Relaxed point defects in Ti2Ge3Si (Pmma)

Each is one defect in a periodic cell, named by the atoms that it adds and removes. Nearby atoms may have rearranged, and its site needn't be the most stable one. Unless it was free, the lattice is the bulk crystal's, which may come from another functional.

One interstitial N atom (Ge48NSi16Ti32), relaxed in r2SCAN with the lattice free:
97
Lattice="0 7.2494 -14.3453 7.2689 14.4989 -14.3453 0 -28.9978 28.6906" pbc="T T T"
Ge 6.335 18.145 -25.096
Ti 6.344 16.335 -23.05
Ge 6.349 14.501 -20.62
Si 6.354 12.689 -17.943
Ti 6.351 10.881 -15.924
Ge 4.532 9.064 -15.261
Ge 2.739 9.001 -13.468
Ge 6.324 9.127 -13.468
Ge 6.324 12.689 -13.473
Ti 0.897 7.224 -12.777
Ti 4.578 7.234 -12.786
Ti 4.485 10.894 -12.786
Ge 2.729 3.647 -10.751
Si 4.548 5.439 -10.753
Ge 2.729 7.232 -10.751
Si 0.897 5.439 -10.738
Ge 6.338 7.31 -10.729
Si 4.532 9.064 -10.74
Ti 2.719 1.836 -8.705
Ti 6.344 1.793 -8.705
Ti 2.719 5.439 -8.713
Ti 6.348 5.439 -8.733
Ge 0.897 3.639 -8.057
Ge 4.538 3.624 -8.059
Ge 4.538 7.254 -8.059
Ge 2.715 0.003 -6.274
Ge 6.347 0 -6.286
Ge 2.716 3.629 -6.286
Ge 6.349 3.627 -6.274
Ti 0.897 1.816 -5.63
Ti 4.532 1.815 -5.642
Ti 4.533 5.439 -5.635
Si 2.71 -1.81 -3.598
Si 6.35 -1.81 -3.602
Ge 0.897 0.002 -3.598
Ge 4.531 0.003 -3.604
Si 2.717 1.817 -3.598
Si 6.347 1.812 -3.598
Ge 4.533 3.626 -3.604
Ti 2.713 -3.618 -1.579
Ti 6.346 -3.627 -1.579
Ti 2.713 -0.002 -1.579
Ti 6.346 0.007 -1.579
Ge 0.897 -5.423 -0.873
Ge 4.532 -5.435 -0.915
Ge 0.897 -1.81 -0.871
Ge 4.519 -1.81 -0.933
Ge 6.324 -5.498 0.877
Ge 2.739 -5.372 0.877
Ge 2.74 -1.81 0.872
Ge 6.416 -1.81 0.851
Ti 0.897 -7.071 1.546
Ti 4.485 -7.265 1.559
Ti 0.897 -3.595 1.568
Ti 4.578 -3.605 1.559
N 0.897 -9.06 2.064
Si 4.515 -9.06 3.592
Ge 6.335 -7.267 3.595
Ge 2.726 -7.189 3.616
Si 0.897 -5.406 3.612
Si 4.532 -5.435 3.605
Ge 6.338 -3.681 3.616
Si 0.897 -9.06 3.795
Ti 2.719 -12.706 5.641
Ti 2.716 -9.06 5.612
Ti 6.345 -9.06 5.632
Ge 0.897 -10.892 6.308
Ge 4.526 -10.874 6.286
Ge 0.897 -7.227 6.308
Ge 4.526 -7.245 6.286
Ge 2.716 -14.499 8.06
Ge 2.715 -10.872 8.071
Ge 6.347 -10.87 8.06
Ti 0.897 -12.686 8.715
Ti 4.532 -12.684 8.704
Ti 0.897 -9.06 8.714
Ti 4.531 -9.06 8.71
Si 2.714 -16.309 10.743
Ge 0.897 -14.494 10.74
Ge 4.533 -14.496 10.742
Si 2.717 -12.687 10.747
Si 6.347 -12.682 10.747
Ge 0.897 -10.872 10.747
Ge 4.531 -10.873 10.742
Ti 2.718 -18.126 12.766
Ti 2.718 -14.492 12.766
Ti 6.351 -14.501 12.766
Ge 0.897 -16.309 13.376
Ge 4.544 -16.309 13.412
Ge 0.897 -19.946 13.472
Ge 2.648 -16.309 15.197
Ti 0.897 -18.298 15.891
Si 0.897 -19.963 17.957
Ge 2.726 -18.18 17.961
Ge 0.897 -21.758 20.634
Ti 0.897 -23.558 23.063
Ge 0.897 -25.374 25.085

One interstitial He atom (Ge48HeSi16Ti32), relaxed in r2SCAN with the lattice free:
97
Lattice="0 7.2312 -14.4164 7.257 14.4624 -14.4164 0 -28.9249 28.8327" pbc="T T T"
Ge 6.352 18.091 -25.18
Ti 6.352 16.271 -23.156
Ge 6.352 14.457 -20.719
Si 6.352 12.648 -18.015
Ti 6.352 10.843 -15.988
Ge 4.574 9.044 -15.276
Ge 2.737 9.024 -13.529
Ge 6.352 12.661 -13.523
Ge 6.352 9.127 -13.309
Ti 0.914 7.226 -12.835
Ti 4.527 10.869 -12.82
Ti 4.52 7.226 -12.748
Ge 2.723 3.611 -10.793
Ge 6.352 3.592 -10.764
Si 0.913 5.426 -10.793
Si 4.538 5.409 -10.769
Ge 2.73 7.226 -10.781
Si 4.538 9.044 -10.769
Ge 6.352 7.226 -10.739
Ti 2.723 1.807 -8.75
Ti 2.723 5.414 -8.75
Ti 6.352 1.795 -8.749
Ti 6.352 5.413 -8.739
Ge 0.911 3.613 -8.091
Ge 4.535 3.608 -8.091
Ge 4.54 7.226 -8.085
Ge 2.715 -0.005 -6.321
Ge 6.352 -0.005 -6.327
Ge 2.723 3.611 -6.312
Ge 6.352 3.621 -6.32
Ti 4.524 1.816 -5.685
Ti 0.908 1.802 -5.639
Ti 4.538 5.419 -5.639
Si 6.352 -1.834 -3.699
Ge 4.508 -0.005 -3.692
Si 6.352 1.824 -3.699
Si 2.726 -1.816 -3.608
Ge 0.913 -0.005 -3.6
Si 2.726 1.806 -3.608
Ge 4.536 3.608 -3.611
Ti 6.352 -0.005 -1.882
Ti 2.723 -3.621 -1.564
Ti 6.352 -3.621 -1.572
Ti 2.754 -0.005 -1.567
Ge 0.873 -5.419 -0.86
Ge 4.531 -5.434 -0.879
Ge 0.915 -1.807 -0.879
Ge 4.574 -1.823 -0.86
He 6.352 -0.005 -0.211
Ge 2.709 -5.439 0.888
Ge 6.352 -5.439 0.893
Ge 2.737 -1.802 0.888
Ge 6.352 -1.906 1.107
Ti 4.532 -7.236 1.582
Ti 0.919 -3.594 1.596
Ti 4.527 -3.648 1.596
Ti 0.926 -7.236 1.668
Ge 2.723 -10.852 3.624
Si 0.909 -9.054 3.647
Si 4.533 -9.037 3.624
Ge 2.716 -7.236 3.635
Ge 6.352 -7.236 3.623
Si 0.909 -5.419 3.647
Si 4.533 -5.436 3.624
Ti 2.723 -12.655 5.666
Ti 2.723 -9.049 5.666
Ti 6.352 -9.036 5.668
Ge 0.911 -10.854 6.325
Ge 4.535 -10.849 6.325
Ge 0.906 -7.236 6.331
Ge 4.533 -7.236 6.324
Ge 2.731 -14.467 8.096
Ge 2.723 -10.852 8.104
Ge 6.352 -10.862 8.097
Ti 0.922 -12.646 8.731
Ti 4.524 -9.057 8.731
Ti 4.538 -12.661 8.777
Ti 0.908 -9.043 8.777
Ge 0.938 -14.467 10.724
Si 2.72 -16.278 10.808
Ge 4.533 -14.467 10.817
Si 2.72 -12.656 10.808
Si 6.352 -12.658 10.817
Ge 0.911 -10.854 10.805
Ge 4.536 -10.849 10.805
Ti 2.692 -14.467 12.849
Ti 2.723 -18.083 12.852
Ti 6.352 -14.467 12.855
Ge 0.915 -19.896 13.538
Ge 4.531 -16.27 13.538
Ge 0.872 -16.285 13.557
Ge 2.709 -16.265 15.304
Ti 0.919 -18.11 16.012
Si 0.913 -19.898 18.04
Ge 0.913 -21.699 20.74
Ti 0.922 -23.52 23.147
Ge 0.911 -25.312 25.222

One interstitial Co atom (CoGe48Si16Ti32), relaxed in r2SCAN with the lattice free:
97
Lattice="0 7.2512 -14.3087 7.287 14.5025 -14.3087 0 -29.005 28.6174" pbc="T T T"
Ge 6.38 18.133 -25.032
Ti 6.376 16.326 -23.008
Ge 6.374 14.513 -20.568
Si 6.54 12.698 -17.951
Co 4.555 12.698 -17.132
Ti 6.392 10.86 -15.847
Ge 4.555 9.069 -15.212
Ge 2.733 9.079 -13.434
Ge 6.376 9.079 -13.434
Ge 6.427 12.698 -13.351
Ti 0.926 7.273 -12.754
Ti 4.555 7.254 -12.758
Ti 4.555 10.891 -12.743
Ge 2.735 3.631 -10.728
Ge 6.374 3.631 -10.728
Si 0.918 5.446 -10.723
Si 4.555 5.446 -10.732
Ge 2.735 7.262 -10.728
Ge 6.374 7.262 -10.728
Si 4.555 9.067 -10.735
Ti 2.734 1.818 -8.7
Ti 6.376 1.818 -8.7
Ti 2.732 5.446 -8.695
Ti 6.377 5.446 -8.695
Ge 0.917 3.629 -8.051
Ge 4.555 3.637 -8.034
Ge 4.555 7.256 -8.034
Ge 2.73 0.004 -6.288
Ge 6.379 0.004 -6.288
Ge 2.735 3.632 -6.259
Ge 6.374 3.632 -6.259
Ti 4.555 5.446 -5.659
Ti 0.911 1.821 -5.608
Ti 4.555 1.789 -5.646
Ge 0.909 -3.619 -3.579
Ge 4.555 -3.604 -3.585
Si 2.74 -1.805 -3.578
Si 6.369 -1.805 -3.578
Ge 0.909 0.009 -3.579
Ge 4.555 -0.006 -3.585
Si 2.709 1.801 -3.576
Si 6.4 1.801 -3.576
Ge 4.555 3.405 -3.644
Ti 2.73 -3.61 -1.541
Ti 6.379 -3.61 -1.541
Ti 2.73 0 -1.541
Ti 6.379 0 -1.541
Ge 0.911 -5.43 -0.892
Ge 4.555 -5.427 -0.903
Ge 0.901 -1.805 -0.9
Ge 4.555 -1.805 -0.876
Ge 2.733 -5.437 0.875
Ge 6.376 -5.437 0.875
Ge 2.731 -1.805 0.893
Ge 6.379 -1.805 0.893
Ti 0.896 -7.229 1.554
Ti 4.555 -7.249 1.565
Ti 0.926 -3.632 1.554
Ti 4.555 -3.613 1.551
Ge 2.729 -10.872 3.585
Si 0.904 -9.056 3.585
Si 4.555 -9.056 3.584
Ge 2.729 -7.24 3.585
Ge 6.38 -7.24 3.585
Si 0.911 -5.43 3.579
Si 4.555 -5.426 3.573
Ti 2.734 -12.679 5.609
Ti 2.728 -9.056 5.606
Ti 6.382 -9.056 5.606
Ge 4.555 -10.864 6.249
Ge 4.555 -7.248 6.249
Ge 0.906 -10.873 6.258
Ge 0.906 -7.239 6.258
Ge 2.735 -14.492 8.049
Ge 2.73 -10.865 8.021
Ge 6.379 -10.865 8.021
Ti 0.911 -12.682 8.701
Ti 4.555 -12.65 8.663
Ti 0.924 -9.056 8.674
Ti 4.555 -9.056 8.694
Ge 0.913 -18.121 10.73
Si 2.569 -16.307 10.666
Ge 0.913 -14.493 10.73
Ge 4.555 -14.266 10.665
Si 2.709 -12.662 10.733
Si 6.4 -12.662 10.733
Ti 2.717 -18.145 12.771
Ti 2.717 -14.469 12.771
Ti 6.392 -14.469 12.771
Ge 0.911 -19.933 13.417
Ge 0.922 -16.307 13.408
Ge 4.555 -16.307 13.692
Ge 2.682 -16.307 15.267
Ti 0.896 -18.134 15.863
Si 0.911 -19.933 17.887
Ge 0.917 -21.742 20.567
Ti 0.898 -23.559 22.983

One interstitial B atom (BGe48Si16Ti32), relaxed in r2SCAN with the lattice free:
97
Lattice="0 7.2316 -14.3196 7.3037 14.4631 -14.3196 0 -28.9263 28.6391" pbc="T T T"
Ti 6.392 16.249 -23.037
Ge 6.416 14.447 -20.548
Ge 4.559 10.836 -17.882
Si 6.387 12.643 -17.878
Ti 6.386 10.834 -15.858
Ge 4.559 9.026 -15.199
Ge 2.739 9.019 -13.428
Ge 6.38 9.019 -13.428
Ge 6.376 12.643 -13.436
Ti 0.894 7.224 -12.788
Ti 4.559 10.83 -12.77
Ti 4.559 7.21 -12.728
Si 0.863 5.412 -10.789
Si 4.559 5.412 -10.748
Ge 2.689 7.228 -10.748
Ge 6.43 7.228 -10.748
Si 4.559 9.014 -10.736
Ge 6.371 10.827 -10.742
Ti 2.726 1.806 -8.717
Ti 6.392 1.806 -8.717
Ti 2.476 5.412 -8.716
B 4.559 5.412 -8.738
Ti 6.643 5.412 -8.716
Ge 4.559 3.539 -7.987
Ge 0.855 3.554 -7.999
Ge 4.559 7.284 -7.987
Ge 2.756 -0.003 -6.237
Ge 6.362 -0.003 -6.237
Ge 2.703 3.608 -6.229
Ge 6.416 3.608 -6.229
Ti 0.907 1.796 -5.588
Ti 4.559 1.817 -5.588
Ti 4.559 5.412 -5.57
Ge 0.912 -3.626 -3.56
Si 2.738 -1.82 -3.561
Si 6.38 -1.82 -3.561
Ge 0.912 -0.014 -3.56
Ge 4.559 -0.008 -3.564
Si 2.733 1.798 -3.557
Si 6.386 1.798 -3.557
Ti 2.733 -3.627 -1.538
Ti 6.385 -3.627 -1.538
Ti 2.733 -0.013 -1.538
Ti 6.385 -0.013 -1.538
Ge 0.907 -5.436 -0.874
Ge 4.559 -5.434 -0.88
Ge 0.905 -1.82 -0.879
Ge 4.559 -1.82 -0.883
Ge 2.739 -5.427 0.892
Ge 6.38 -5.427 0.892
Ge 2.728 -1.82 0.884
Ge 6.391 -1.82 0.884
Ti 0.921 -7.239 1.531
Ti 4.559 -7.238 1.549
Ti 0.894 -3.632 1.531
Ti 4.559 -3.618 1.592
Si 0.952 -9.052 3.53
Si 4.559 -9.052 3.571
Ge 2.748 -7.235 3.578
Ge 6.371 -7.235 3.578
Si 0.907 -5.436 3.567
Si 4.559 -5.422 3.584
Ge 2.689 -3.636 3.571
Ge 6.43 -3.636 3.571
Ti 2.726 -12.677 5.602
Ti 2.737 -9.052 5.605
Ti 6.381 -9.052 5.605
Ge 0.959 -10.91 6.321
Ge 4.559 -10.867 6.28
Ge 0.959 -7.194 6.321
Ge 4.559 -7.236 6.28
Ge 2.703 -14.479 8.091
Ge 2.756 -10.868 8.082
Ge 6.362 -10.868 8.082
Ti 0.907 -12.667 8.732
Ti 4.559 -12.689 8.732
Ti 0.925 -9.052 8.727
Ti 4.559 -9.052 8.726
Ge 0.903 -18.089 10.759
Si 2.732 -16.283 10.761
Ge 0.903 -14.477 10.759
Ge 4.559 -14.477 10.757
Si 2.733 -12.669 10.762
Si 6.386 -12.669 10.762
Ge 4.559 -10.864 10.756
Ti 2.732 -18.092 12.782
Ti 2.732 -14.474 12.782
Ti 6.386 -14.474 12.782
Ge 0.907 -19.899 13.445
Ge 0.91 -16.283 13.44
Ge 4.559 -16.283 13.433
Ge 2.743 -16.283 15.203
Ti 0.921 -18.095 15.851
Si 0.907 -19.899 17.886
Ge 2.748 -18.1 17.898
Ge 0.855 -21.657 20.641
Ti 0.89 -23.515 23.047

One interstitial C atom (CGe48Si16Ti32), relaxed in r2SCAN with the lattice free:
97
Lattice="0 7.2257 -14.3268 7.2986 14.4514 -14.3267 0 -28.9028 28.6535" pbc="T T T"
Ti 6.391 16.235 -23.067
Ge 6.396 14.431 -20.592
Ge 4.565 10.829 -17.896
Si 6.388 12.644 -17.891
Ti 6.392 10.835 -15.875
Ge 4.565 9.028 -15.223
Ge 2.744 9.024 -13.451
Ge 6.385 9.024 -13.451
Ge 6.381 12.644 -13.456
Ti 0.901 7.23 -12.805
Ti 4.565 7.217 -12.754
Ti 4.565 10.833 -12.793
Si 0.876 5.419 -10.801
Si 4.565 5.419 -10.821
Ge 2.694 7.241 -10.782
Ge 6.436 7.241 -10.782
Si 4.565 9.025 -10.763
Ge 6.377 10.83 -10.76
C 4.565 5.419 -8.923
Ti 2.739 1.828 -8.74
Ti 6.391 1.828 -8.74
Ti 2.539 5.419 -8.748
Ti 6.591 5.419 -8.748
Ge 0.868 3.571 -8.022
Ge 4.565 3.615 -8.041
Ge 4.565 7.222 -8.041
Ge 2.757 0.004 -6.253
Ge 6.372 0.004 -6.253
Ge 2.734 3.632 -6.266
Ge 6.396 3.632 -6.266
Ti 0.915 1.806 -5.619
Ti 4.565 1.804 -5.582
Ti 4.565 5.419 -5.551
Ge 4.565 -3.613 -3.58
Si 2.743 -1.807 -3.579
Si 6.387 -1.807 -3.579
Ge 0.914 -0.002 -3.583
Ge 4.565 -0.001 -3.58
Si 2.738 1.805 -3.573
Si 6.391 1.805 -3.573
Ti 2.738 -3.611 -1.554
Ti 6.392 -3.611 -1.554
Ti 2.738 -0.003 -1.554
Ti 6.392 -0.003 -1.554
Ge 0.915 -5.42 -0.89
Ge 4.565 -5.416 -0.896
Ge 0.91 -1.807 -0.898
Ge 4.565 -1.807 -0.903
Ge 2.744 -5.413 0.876
Ge 6.385 -5.413 0.876
Ge 2.732 -1.807 0.862
Ge 6.398 -1.807 0.862
Ti 0.93 -7.221 1.521
Ti 4.565 -7.222 1.534
Ti 0.901 -3.618 1.521
Ti 4.565 -3.606 1.573
Si 0.955 -9.033 3.526
Ge 2.694 -3.629 3.544
Ge 6.436 -3.629 3.544
Si 4.565 -9.033 3.556
Ge 2.753 -7.218 3.567
Ge 6.377 -7.218 3.567
Si 0.915 -5.42 3.56
Si 4.565 -5.413 3.563
Ti 2.739 -12.667 5.587
Ti 2.748 -9.033 5.597
Ti 6.382 -9.033 5.597
Ge 0.963 -10.881 6.305
Ge 4.565 -10.861 6.276
Ge 0.963 -7.185 6.305
Ge 4.565 -7.205 6.276
Ge 2.734 -14.471 8.061
Ge 2.757 -10.844 8.073
Ge 6.372 -10.844 8.073
Ti 0.916 -12.646 8.708
Ti 4.565 -12.644 8.745
Ti 0.931 -9.033 8.717
Ti 4.565 -9.033 8.718
Ge 0.917 -14.453 10.744
Ge 0.914 -10.838 10.744
Si 2.741 -16.259 10.762
Ge 4.565 -14.443 10.757
Si 2.738 -12.645 10.754
Si 6.391 -12.645 10.754
Ti 2.738 -18.068 12.779
Ti 2.738 -14.449 12.779
Ti 6.392 -14.449 12.779
Ge 0.916 -19.871 13.437
Ge 0.921 -16.259 13.429
Ge 4.565 -16.259 13.426
Ge 2.749 -16.259 15.197
Ti 0.93 -18.07 15.848
Si 0.916 -19.871 17.887
Ge 2.753 -18.073 17.893
Ge 0.868 -21.636 20.632
Ti 0.901 -23.484 23.044
Ge 0.918 -25.289 25.071

One interstitial S atom (Ge48SSi16Ti32), relaxed in r2SCAN with the lattice free:
97
Lattice="0 7.2039 14.4479 7.2749 14.4801 14.41 0 28.9602 28.8201" pbc="T T T"
Ge 2.722 7.24 8.081
Ti 0.896 5.429 8.735
Ge 0.91 7.251 10.739
Si 2.721 9.055 10.739
Ti 2.612 10.764 12.75
Ge 0.884 9.082 13.595
Ge 1.012 12.737 13.561
Ge 4.541 11.851 13.783
Ge 2.682 12.504 15.578
Ti 0.931 14.443 16.001
Ti 0.865 10.774 16.06
Ti 4.541 14.372 16.183
Si 0.922 16.25 18.046
Ge 2.737 18.076 18.03
Ge 6.346 18.076 18.03
Si 0.902 12.61 18.078
Ge 2.716 14.43 18.105
Si 4.541 16.262 18.069
Ti 2.723 16.266 20.098
Ti 2.727 19.901 20.053
Ti 6.356 19.901 20.053
Ge 0.916 18.081 20.738
Ge 4.541 18.089 20.733
Ge 0.901 14.44 20.757
Ge 2.731 18.089 22.52
Ge 6.351 18.089 22.52
Ge 2.727 21.728 22.494
Ge 6.355 21.728 22.494
Ti 0.91 16.276 23.142
Ti 0.911 19.909 23.145
Ti 4.541 16.259 23.164
Ti 4.541 19.908 23.161
Ge 0.898 21.731 25.149
Ge 4.541 21.769 25.142
Si 2.707 23.595 25.129
Si 6.375 23.595 25.129
Ge 0.903 18.111 25.183
Ge 4.541 18.086 25.193
Si 2.74 19.924 25.221
Si 6.342 19.924 25.221
Ti 2.645 21.932 27.119
Ti 6.437 21.932 27.119
Ti 2.673 25.451 27.204
Ti 6.41 25.451 27.204
Ge 4.541 23.819 27.803
Ge 4.541 27.22 27.916
Ge 0.924 23.562 28.005
Ge 0.795 27.217 27.971
S 4.541 21.221 28.277
Ge 2.77 23.474 29.75
Ge 6.313 23.474 29.75
Ge 2.708 27.121 29.67
Ge 6.374 27.121 29.67
Ti 4.541 25.311 30.41
Ti 0.877 28.923 30.411
Ti 4.541 28.924 30.407
Ti 0.943 25.254 30.47
Si 4.541 27.104 32.449
Ge 2.71 28.915 32.448
Ge 6.373 28.915 32.448
Si 0.906 27.09 32.488
Si 0.886 30.731 32.456
Si 4.541 30.703 32.49
Ge 2.707 32.529 32.504
Ge 6.376 32.529 32.504
Ti 2.713 30.728 34.512
Ti 6.369 30.728 34.512
Ti 2.708 34.371 34.51
Ti 6.374 34.371 34.51
Ge 0.892 32.561 35.148
Ge 0.907 28.92 35.167
Ge 4.541 28.917 35.158
Ge 4.541 32.553 35.155
Ge 2.718 32.579 36.919
Ge 6.365 32.579 36.919
Ge 6.361 36.2 36.901
Ti 0.898 30.756 37.552
Ti 4.541 30.767 37.559
Ti 4.541 34.397 37.572
Ge 0.905 32.591 39.593
Ge 4.541 32.602 39.606
Si 2.709 34.407 39.61
Si 6.374 34.407 39.61
Ge 4.541 36.213 39.611
Si 6.361 38.015 39.559
Ti 6.471 39.725 41.57
Ti 2.673 36.201 41.65
Ti 6.409 36.201 41.65
Ge 4.541 37.939 42.364
Ge 2.713 37.928 44.171
Ge 6.37 37.928 44.171
Ge 6.401 41.464 44.398
Ti 4.541 39.686 45
Ge 6.367 43.39 46.925
Si 4.541 41.559 46.976
Ti 6.36 45.226 48.918
Ge 4.541 43.403 49.58

One interstitial Zn atom (Ge48Si16Ti32Zn), relaxed in r2SCAN with the lattice free:
97
Lattice="0 7.255 -14.3677 7.2972 14.5099 -14.3677 0 -29.0198 28.7354" pbc="T T T"
Ge 6.391 18.136 -25.118
Ti 6.385 16.328 -23.102
Ge 6.388 14.523 -20.696
Si 6.59 12.704 -18.092
Zn 4.561 12.704 -16.998
Ti 6.394 10.873 -15.944
Ge 4.561 9.066 -15.26
Ge 2.738 9.086 -13.488
Ge 6.384 9.086 -13.488
Ge 6.479 12.704 -13.299
Ti 0.935 7.287 -12.79
Ti 4.561 7.266 -12.807
Ti 4.561 10.882 -12.759
Ge 2.741 3.634 -10.771
Ge 6.381 3.634 -10.771
Si 0.924 5.449 -10.76
Si 4.561 5.449 -10.781
Ge 2.741 7.264 -10.771
Ge 6.381 7.264 -10.771
Si 4.561 9.069 -10.766
Ti 2.737 1.825 -8.734
Ti 6.385 1.825 -8.734
Ti 2.737 5.449 -8.743
Ti 6.385 5.449 -8.743
Ge 0.912 3.633 -8.094
Ge 4.561 3.641 -8.092
Ge 4.561 7.257 -8.092
Ge 2.735 0.005 -6.318
Ge 6.387 0.005 -6.318
Ge 2.734 3.63 -6.328
Ge 6.388 3.63 -6.328
Ti 4.561 1.787 -5.693
Ti 0.912 1.822 -5.639
Ti 4.561 5.449 -5.637
Ge 4.561 3.395 -3.718
Si 2.748 -1.806 -3.605
Si 6.374 -1.806 -3.605
Ge 0.924 0.022 -3.607
Ge 4.561 -0.004 -3.613
Si 2.707 1.797 -3.604
Si 6.415 1.797 -3.604
Ti 2.735 -3.613 -1.574
Ti 6.387 -3.613 -1.574
Ti 2.735 0.001 -1.574
Ti 6.387 0.001 -1.574
Ge 0.912 -5.433 -0.898
Ge 4.561 -5.423 -0.893
Ge 0.896 -1.806 -0.873
Ge 4.561 -1.806 -0.893
Ge 2.738 -5.443 0.88
Ge 6.384 -5.443 0.88
Ge 2.741 -1.806 0.886
Ge 6.381 -1.806 0.886
Ti 0.89 -7.223 1.578
Ti 4.561 -7.239 1.609
Ti 0.935 -3.643 1.578
Ti 4.561 -3.623 1.561
Ge 2.731 -10.884 3.618
Si 0.901 -9.061 3.607
Si 4.561 -9.061 3.62
Ge 2.731 -7.237 3.618
Ge 6.391 -7.237 3.618
Si 0.912 -5.433 3.602
Si 4.561 -5.426 3.601
Ti 2.737 -12.692 5.633
Ti 2.733 -9.061 5.625
Ti 6.389 -9.061 5.625
Ge 0.913 -10.877 6.274
Ge 4.561 -10.873 6.278
Ge 0.913 -7.245 6.274
Ge 4.561 -7.249 6.278
Ge 2.734 -14.497 8.04
Ge 2.735 -10.871 8.05
Ge 6.387 -10.871 8.05
Ti 0.912 -12.688 8.729
Ti 4.561 -12.654 8.675
Ti 0.936 -9.061 8.689
Ti 4.561 -9.061 8.722
Si 2.532 -16.316 10.643
Ge 4.561 -14.262 10.65
Ge 0.9 -14.488 10.761
Si 2.707 -12.664 10.764
Si 6.415 -12.664 10.764
Ge 0.924 -10.888 10.761
Ge 4.561 -10.863 10.755
Ti 2.728 -18.147 12.791
Ti 2.728 -14.484 12.791
Ti 6.394 -14.484 12.791
Ge 0.912 -19.943 13.47
Ge 0.929 -16.316 13.494
Ge 4.561 -16.316 13.98
Ge 2.643 -16.316 15.437
Ti 0.89 -18.153 15.945
Si 0.912 -19.943 17.97
Ge 0.912 -21.755 20.642
Ti 0.888 -23.571 23.057
Ge 0.9 -25.398 25.129

One interstitial F atom (FGe48Si16Ti32), relaxed in r2SCAN with the lattice free:
97
Lattice="0 7.2376 -14.3912 7.2783 14.4752 -14.3912 0 -28.9504 28.7824" pbc="T T T"
Ge 6.369 18.105 -25.182
Ti 6.368 16.294 -23.14
Ge 6.374 14.474 -20.691
Si 6.358 12.665 -18.018
Ti 6.355 10.849 -15.992
Ge 4.546 9.049 -15.28
Ge 2.706 9.083 -13.522
Ge 6.387 9.083 -13.522
Ge 6.376 12.665 -13.513
Ti 4.546 7.4 -12.898
Ti 0.922 7.224 -12.828
Ti 4.546 10.868 -12.836
F 4.546 5.428 -12.002
Si 0.913 5.428 -10.798
Ge 2.718 7.279 -10.775
Ge 6.374 7.279 -10.775
Si 4.546 9.054 -10.793
Si 4.546 5.428 -10.281
Ti 2.725 1.799 -8.749
Ti 6.368 1.799 -8.749
Ti 2.666 5.428 -8.718
Ti 6.427 5.428 -8.718
Ge 0.895 3.604 -8.086
Ge 4.546 3.602 -8.044
Ge 4.546 7.253 -8.044
Ge 2.731 -0.001 -6.312
Ge 6.362 -0.001 -6.312
Ge 2.719 3.618 -6.3
Ge 6.374 3.618 -6.3
Ti 0.907 1.809 -5.663
Ti 4.546 1.807 -5.651
Ti 4.546 5.428 -5.655
Si 2.723 -1.81 -3.624
Si 6.37 -1.81 -3.624
Ge 0.905 0.004 -3.632
Ge 4.546 0.002 -3.623
Si 2.727 1.807 -3.624
Si 6.366 1.807 -3.624
Ge 4.546 3.617 -3.622
Ti 2.715 -3.625 -1.606
Ti 6.378 -3.625 -1.606
Ti 2.715 0.005 -1.606
Ti 6.378 0.005 -1.606
Ge 0.868 -1.81 -0.979
Ge 0.907 -5.429 -0.931
Ge 4.546 -5.432 -0.889
Ge 4.546 -1.81 -0.93
Ge 2.669 -1.81 0.697
Ge 6.424 -1.81 0.697
Ge 2.706 -5.465 0.869
Ge 6.387 -5.465 0.869
Ti 4.546 -3.783 1.493
Ti 0.893 -7.251 1.563
Ti 4.546 -7.25 1.555
Ti 0.922 -3.607 1.563
Ge 2.724 -10.846 3.6
Si 0.901 -9.048 3.593
Si 4.546 -9.048 3.6
Ge 2.724 -7.25 3.6
Ge 6.369 -7.25 3.6
Si 0.907 -5.429 3.61
Si 4.546 -5.437 3.598
Ge 2.718 -3.662 3.616
Ge 6.374 -3.662 3.616
Ti 2.725 -12.657 5.642
Ti 2.739 -9.048 5.639
Ti 6.354 -9.048 5.639
Ge 0.92 -10.871 6.305
Ge 4.546 -10.854 6.3
Ge 0.92 -7.224 6.305
Ge 4.546 -7.241 6.3
Ge 2.719 -14.476 8.091
Ge 2.731 -10.856 8.079
Ge 6.362 -10.856 8.079
Ti 0.907 -12.666 8.728
Ti 4.546 -12.665 8.74
Ti 0.915 -9.048 8.736
Ti 4.546 -9.048 8.742
Si 2.734 -16.285 10.764
Ge 0.909 -14.471 10.76
Ge 4.546 -14.475 10.769
Si 2.727 -12.665 10.767
Si 6.366 -12.665 10.767
Ge 0.905 -10.862 10.76
Ge 4.546 -10.86 10.768
Ti 2.738 -18.102 12.791
Ti 2.738 -14.469 12.791
Ti 6.355 -14.469 12.791
Ge 0.947 -16.285 13.412
Ge 0.907 -19.904 13.46
Ge 4.546 -16.285 13.5
Ge 2.717 -16.285 15.269
Ti 0.893 -18.082 15.954
Si 0.907 -19.904 18.001
Ge 0.895 -21.7 20.696
Ti 0.9 -23.523 23.127
Ge 0.909 -25.337 25.151
